Relaxed crystal structures

RbNaBe2P2 (P-3m1), relaxed in r2SCAN:
{"group": "P-3m1", "cell": {"a": 3.719, "c": 9.854}, "sites": [["Na", "1a", 0, 0, 0], ["Rb", "1b", 0, 0, 0.5], ["P", "2d", "1/3", "2/3", 0.2211], ["Be", "2d", "2/3", "1/3", 0.2182]]}

Na2Be2AsP (P-6m2), relaxed in r2SCAN:
{"group": "P-6m2", "cell": {"a": 3.748, "c": 8.81}, "sites": [["Na", "2g", 0, 0, 0.2464], ["P", "1c", "1/3", "2/3", 0], ["Be", "1e", "2/3", "1/3", 0], ["As", "1f", "2/3", "1/3", 0.5], ["Be", "1d", "1/3", "2/3", 0.5]]}

Na4Be4AsP3 (P-6m2), relaxed in r2SCAN:
{"group": "P-6m2", "cell": {"a": 3.713, "c": 17.543}, "sites": [["As", "1e", "2/3", "1/3", 0], ["Be", "1c", "1/3", "2/3", 0], ["Na", "2g", 0, 0, 0.1277], ["P", "2h", "1/3", "2/3", 0.2518], ["Be", "2i", "2/3", "1/3", 0.2518], ["Na", "2g", 0, 0, 0.3759], ["P", "1f", "2/3", "1/3", 0.5], ["Be", "1d", "1/3", "2/3", 0.5]]}

Na2Be2AsP (Pmma), relaxed in r2SCAN:
{"group": "Pmma", "cell": {"a": 8.819, "b": 3.746, "c": 6.488}, "sites": [["Na", "2a", 0, 0, 0], ["Na", "2d", 0, 0.5, 0.5], ["Be", "2e", 0.25, 0, 0.3257], ["Be", "2f", 0.25, 0.5, 0.8411], ["As", "2e", 0.25, 0, 0.6666], ["P", "2f", 0.25, 0.5, 0.1669]]}

Na2Be2AsP (Pmmn), relaxed in r2SCAN:
{"group": "Pmmn", "origin": 2, "cell": {"a": 3.746, "b": 8.816, "c": 6.488}, "sites": [["Na", "4e", 0.25, 0.5005, 0.2483], ["Be", "2a", 0.25, 0.25, 0.9239], ["Be", "2b", 0.25, 0.75, 0.5908], ["As", "2a", 0.25, 0.25, 0.5834], ["P", "2b", 0.25, 0.75, 0.917]]}
